Relaxed structures from a DFT study of the aqueous equilibrium [ZrCl(OH)3(H2O)2] ⇌ [ZrCl(OH)4(H2O)]⁻ + H⁺

They can include metastable forms and fragments. Learned potentials proposed many of the starting structures.

A dissolved species (1 Cl, 7 H, 5 O and 1 Zr atoms, singlet), relaxed in B3LYP-D4 in a continuum of water:
14
pbc="F F F"
Zr -0.041 -0.468 0.57
Cl -0.507 -2.207 -1.25
O -1.488 0.714 -0.854
O -1.576 -0.981 1.723
O 0.344 1.385 1.232
O 1.532 0.14 -1.066
O 1.362 -1.503 1.519
H 0.367 2.223 0.75
H -2.489 -0.668 1.774
H -1.686 0.386 -1.746
H 1.474 -0.211 -1.97
H 2.32 -1.565 1.405
H -1.373 1.675 -0.934
H 1.76 1.08 -1.152

A dissolved species (1 Cl, 9 H, 6 O and 1 Zr atoms, singlet), relaxed in B3LYP-D4 in a continuum of water:
17
pbc="F F F"
Zr 0.155 0.214 0.065
Cl 2.303 -1.031 0.951
O -0.665 -1.648 1.344
O 0.09 1.165 1.843
O 0.473 -1.625 -1.442
O -0.783 2.518 -0.334
O 1.372 1.177 -1.224
O -1.711 -0.087 -0.682
H -2.254 0.673 -0.938
H -0.323 -2.155 -1.614
H 2.146 0.772 -1.643
H 0.021 -2.284 1.609
H 0.309 0.749 2.689
H -0.13 3.007 -0.861
H 1.165 -2.255 -1.18
H -1.354 -2.166 0.897
H -0.813 2.976 0.522

A dissolved species (1 Cl, 5 H, 4 O and 1 Zr atoms, singlet), relaxed in B3LYP-D4 in a continuum of water:
11
pbc="F F F"
Zr 0.375 -0.317 0.346
Cl 2.581 0.395 -0.565
O -0.706 -1.563 -0.766
O 1.095 -1.602 1.612
O -0.644 0.814 1.627
O -0.331 1.348 -1.155
H 1.585 -2.216 2.169
H -1.285 1.533 -1.171
H -1.233 1.541 1.375
H -1.381 -1.249 -1.386
H -0.054 1.315 -2.086

A dissolved species (1 Cl, 7 H, 5 O and 1 Zr atoms, singlet), relaxed in B3LYP-D4 in a continuum of water:
14
pbc="F F F"
Zr -0.542 0.505 -0.055
Cl 1.323 2.153 0.541
O -1.833 1.161 1.306
O -1.275 -1.321 -0.437
O 1.239 -0.295 -1.362
O 0.617 -0.678 1.611
O -1.236 1.527 -1.608
H -0.998 1.547 -2.545
H -2.043 0.852 2.198
H 0.671 -1.644 1.532
H -0.856 -2.188 -0.347
H 2.146 0.008 -1.197
H 1.294 -1.249 -1.536
H 1.494 -0.378 1.901

A dissolved species with 12 outer waters (1 Cl, 31 H, 17 O and 1 Zr atoms, singlet), relaxed in B3LYP-D4 in a continuum of water:
50
pbc="F F F"
Zr 0.377 -1.516 0.01
Cl -0.172 -3.218 -1.908
O -1.31 -0.292 -1.062
O -0.988 -2.466 1.185
O 0.595 0.022 1.255
O 1.521 -0.324 -1.564
O 2.03 -2.471 0.48
H 0.264 0.942 1.334
H -1.385 -3.328 0.995
H -1.516 -0.553 -1.998
H 1.346 -0.31 -2.546
H 2.934 -2.548 0.101
H -1.034 0.658 -1.13
H 2.482 -0.125 -1.405
O 4.046 0.208 -0.842
H 3.822 0.53 0.079
H 4.558 0.912 -1.267
O 2.301 3.392 2.204
H 2.587 4.113 1.622
H 1.367 3.211 1.945
O -0.103 2.113 -1.305
H -0.21 2.611 -2.13
H 0.694 1.56 -1.428
O 3.208 0.819 1.614
H 2.302 0.433 1.519
H 3.024 1.767 1.808
O -2.396 1.808 2.819
H -3.267 2.201 2.661
H -2.517 0.84 2.647
O -0.24 2.677 1.414
H -1.099 2.448 1.85
H -0.373 2.654 0.444
O -2.881 -0.85 2.282
H -2.152 -1.441 1.955
H -3.404 -0.659 1.467
O -3.985 -0.265 -0.18
H -4.318 0.643 -0.238
H -3.066 -0.221 -0.527
O -4.43 -2.007 4.234
H -4.645 -1.286 4.844
H -3.874 -1.585 3.535
O 4.59 -2.471 -0.596
H 4.53 -1.502 -0.772
H 4.613 -2.885 -1.472
O 0.911 -0.233 -4.165
H -0.049 -0.443 -4.138
H 0.964 0.674 -4.505
O -1.673 -1.097 -3.624
H -1.453 -2.027 -3.415
H -2.525 -1.113 -4.088

A dissolved species with 12 outer waters (1 Cl, 31 H, 17 O and 1 Zr atoms, singlet), relaxed in B3LYP-D4 in a continuum of water:
50
pbc="F F F"
Zr 0.31 -1.148 0.893
Cl -0.265 -2.387 -1.323
O -0.873 0.514 -0.076
O -1.266 -1.854 1.877
O 0.906 0.201 2.281
O 1.976 -0.175 -0.423
O 1.639 -2.607 1.317
H 1.658 0.8 2.17
H -1.552 -2.795 1.986
H -1.014 0.622 -1.052
H 1.8 -0.066 -1.394
H 2.561 -2.563 0.99
H -0.713 1.436 0.278
H 2.144 0.764 -0.107
O -2.608 -1.391 -3.259
H -2.026 -1.849 -2.617
H -3.491 -1.422 -2.859
O 4.117 -1.882 0.103
H 3.467 -1.208 -0.198
H 4.337 -2.389 -0.693
O 2.271 2.379 0.278
H 1.357 2.647 0.525
H 2.402 2.718 -0.639
O 1.461 0.523 -2.987
H 0.477 0.628 -3.015
H 1.699 -0.012 -3.759
O 0.746 -5.125 1.603
H 0.869 -5.576 0.754
H 1.115 -4.209 1.467
O -1.041 1.778 3.368
H -1.844 1.238 3.187
H -0.306 1.178 3.085
O -1.223 0.881 -2.74
H -1.64 1.714 -3.008
H -1.828 0.153 -3.034
O -3.089 -0.032 2.75
H -3.606 0.24 1.976
H -2.465 -0.724 2.407
O 2.64 2.956 -2.402
H 2.099 3.669 -2.773
H 2.219 2.122 -2.719
O -0.39 2.916 0.953
H -0.702 2.704 1.867
H -0.939 3.664 0.621
O -1.859 -4.516 2.151
H -0.946 -4.823 1.916
H -2.426 -4.837 1.432
O -1.897 5.011 -0.025
H -2.774 4.727 -0.328
H -1.488 5.41 -0.809

A dissolved species (1 Cl, 6 H, 5 O and 1 Zr atoms, charge -1, singlet), relaxed in B3LYP-D4 in a continuum of water:
13
pbc="F F F"
Zr 0.232 0.406 0.258
Cl 0.997 -1.901 1.355
O 1.538 -0.175 -1.22
O 1.468 1.569 1.354
O -0.607 1.918 -0.808
O -1.279 0.26 1.645
O -1.263 -0.981 -1.008
H -0.847 -1.598 -1.63
H -1.273 1.789 -1.498
H 1.979 -1.035 -1.231
H 2.376 1.775 1.09
H -1.414 -0.522 2.197
H -1.907 -1.506 -0.505

A dissolved species (1 Cl, 4 H, 4 O and 1 Zr atoms, charge -1, singlet), relaxed in B3LYP-D4 in a continuum of water:
10
pbc="F F F"
Zr -0.119 -0.008 0.106
Cl 1.048 1.079 -1.998
O -1.533 1.419 -0.09
O -0.971 -0.843 1.717
O -0.236 -1.686 -1.025
O 1.619 0.401 1.068
H -1.532 2.09 -0.787
H -0.761 -1.565 2.323
H 0.128 -1.711 -1.921
H 2.357 0.824 0.607

A dissolved species (1 Cl, 8 H, 6 O and 1 Zr atoms, charge -1, singlet), relaxed in B3LYP-D4 in a continuum of water:
16
pbc="F F F"
Zr 0.318 -0.493 -0.01
Cl 0.379 -0.208 -2.895
O -0.948 0.667 1.781
O 1.523 1.162 0.035
O -1.244 1.256 -0.882
O 0.828 -1.263 1.826
O -1.424 -1.524 -0.302
O 1.664 -1.911 -0.651
H 1.782 -1.936 -1.613
H -0.986 2.158 -0.632
H -2.244 -1.167 -0.668
H -0.504 0.43 2.612
H 1.35 2.03 -0.352
H 1.444 -2.01 1.834
H -1.006 1.172 -1.829
H -0.931 1.637 1.745

A dissolved species (1 Cl, 6 H, 5 O and 1 Zr atoms, charge -1, singlet), relaxed in B3LYP-D4 in a continuum of water:
13
pbc="F F F"
Zr 0.372 -0.205 -0.319
Cl 1.486 0.604 1.966
O 0.34 1.816 -0.696
O -0.842 -0.719 -1.865
O -1.687 0.333 0.791
O 0.148 -1.965 0.719
O 2.107 -0.67 -1.243
H 0.346 -2.064 1.66
H 2.622 -0.036 -1.76
H 0.611 2.473 -0.041
H -1.807 -0.65 -1.837
H -1.887 -0.178 1.591
H -1.808 1.264 1.036

A dissolved species (1 Cl, 6 H, 5 O and 1 Zr atoms, charge -1, singlet), relaxed in B3LYP-D4 in a continuum of water:
13
pbc="F F F"
Zr 0.489 0.031 -0.227
Cl -1.134 -1.291 -1.879
O -0.564 1.655 -0.917
O 0.813 -1.849 0.538
O -1.374 -0.055 1.288
O 2.062 0.085 -1.491
O 1.411 1.021 1.291
H 0.289 -2.622 0.29
H 0.983 1.225 2.134
H -2.196 0.365 0.986
H -1.349 1.584 -1.477
H 2.201 0.785 -2.144
H -1.63 -0.934 1.609

A dissolved species (1 Cl, 4 H, 4 O and 1 Zr atoms, charge -1, singlet), relaxed in B3LYP-D4 in a continuum of water:
10
pbc="F F F"
Zr -0.123 -0.049 0.093
Cl 1.586 -0.435 -1.884
O 1.52 0.222 1.247
O -0.788 -1.92 -0.258
O -0.799 1.499 -1.031
O -1.412 0.296 1.592
H -0.434 -2.512 -0.937
H -1.559 1.034 2.199
H 2.41 0.171 0.871
H -0.402 1.694 -1.892

A dissolved species (1 Cl, 4 H, 4 O and 1 Zr atoms, charge -1, singlet), relaxed in B3LYP-D4 in a continuum of water:
10
pbc="F F F"
Zr -0.105 -0.074 0.1
Cl 2.276 0.91 -0.49
O 0.545 -0.207 2.003
O -1.936 -0.788 0.51
O -0.812 1.683 -0.627
O 0.365 -1.561 -1.195
H -0.21 2.356 -0.975
H -2.757 -0.833 0.002
H 1.222 -1.572 -1.644
H 1.411 0.087 2.317

A dissolved species with 12 outer waters (1 Cl, 30 H, 17 O and 1 Zr atoms, charge -1, singlet), relaxed in B3LYP-D4 in a continuum of water:
49
pbc="F F F"
Zr 1.331 0.07 -0.526
Cl 3.015 0.873 1.47
O 1.21 2.116 -0.943
O -0.215 -0.411 -1.792
O -0.261 0.786 1.037
O 1.258 -1.682 0.529
O 2.85 -0.357 -1.726
H 1.272 -1.726 1.503
H 3.412 0.179 -2.327
H 1.152 2.789 -0.25
H -0.607 0.341 -2.273
H -0.626 0.118 1.68
H -0.005 1.582 1.569
O -2.803 1.314 0.021
H -1.881 1.263 0.361
H -2.928 0.408 -0.355
O -1.415 -0.909 2.77
H -2.234 -0.363 2.846
H -1.679 -1.702 2.243
O 0.77 2.923 2.343
H 0.6 2.979 3.296
H 1.645 2.486 2.267
O -1.243 2.359 -2.271
H -1.887 2.104 -1.583
H -0.377 2.357 -1.797
O -3.596 0.787 2.647
H -3.451 1.016 1.697
H -4.471 0.371 2.676
O 2.394 3.167 -3.106
H 1.952 2.811 -2.284
H 2.707 4.052 -2.865
O 0.018 -3.883 -0.21
H 0.555 -3.078 0.065
H 0.531 -4.655 0.072
O 4.312 1.264 -3.459
H 5.144 1.564 -3.063
H 3.688 2.029 -3.359
O 1.323 -1.196 3.418
H 0.369 -0.991 3.333
H 1.785 -0.426 3.034
O -2.714 -1.253 -0.979
H -2.617 -1.878 -0.228
H -1.787 -1.055 -1.258
O -2.158 -3.011 1.149
H -2.756 -3.708 1.455
H -1.398 -3.471 0.708
O -0.052 -2.938 -2.891
H -0.11 -1.996 -2.606
H -0.022 -3.417 -2.037

A dissolved species with 12 outer waters (1 Cl, 30 H, 17 O and 1 Zr atoms, charge -1, singlet), relaxed in B3LYP-D4 in a continuum of water:
49
pbc="F F F"
Zr -0.038 -0.734 0.526
Cl 1.427 0.719 2.219
O -0.099 1.035 -0.582
O -1.117 -1.707 -0.854
O -1.905 0.169 1.498
O -0.328 -2.069 2.122
O 1.723 -1.59 -0.102
H 0.473 -2.587 2.332
H 1.638 -2.078 -0.949
H -0.02 1.881 -0.11
H -1.991 -1.424 -1.211
H -2.065 -0.084 2.44
H -2.103 1.137 1.397
O 3.855 -0.016 -0.639
H 4.456 -0.549 -1.182
H 3.115 -0.634 -0.392
O -2.502 1.753 -1.589
H -2.772 2.23 -0.782
H -1.592 1.439 -1.339
O -1.93 -1.009 3.955
H -1.434 -0.509 4.62
H -1.24 -1.496 3.422
O 0.81 -2.651 -2.614
H 1.062 -1.872 -3.161
H 0.017 -2.354 -2.108
O 2.047 1.47 -2.129
H 1.235 1.253 -1.591
H 2.775 1.006 -1.649
O 1.62 -0.418 -4.093
H 0.93 -0.085 -4.685
H 1.767 0.308 -3.436
O 2.349 -3.313 1.944
H 2.993 -2.862 2.509
H 2.222 -2.705 1.173
O 1.972 4.031 -1.065
H 2.084 3.144 -1.489
H 2.867 4.302 -0.808
O -2.34 2.806 1.094
H -1.422 3.172 1.088
H -2.822 3.307 1.768
O 0.327 3.503 1.081
H 0.787 2.789 1.57
H 0.938 3.751 0.343
O -2.394 -3.79 1.671
H -1.633 -3.174 1.836
H -2.687 -4.056 2.554
O -3.553 -0.75 -1.796
H -3.279 0.199 -1.701
H -4.222 -0.89 -1.109
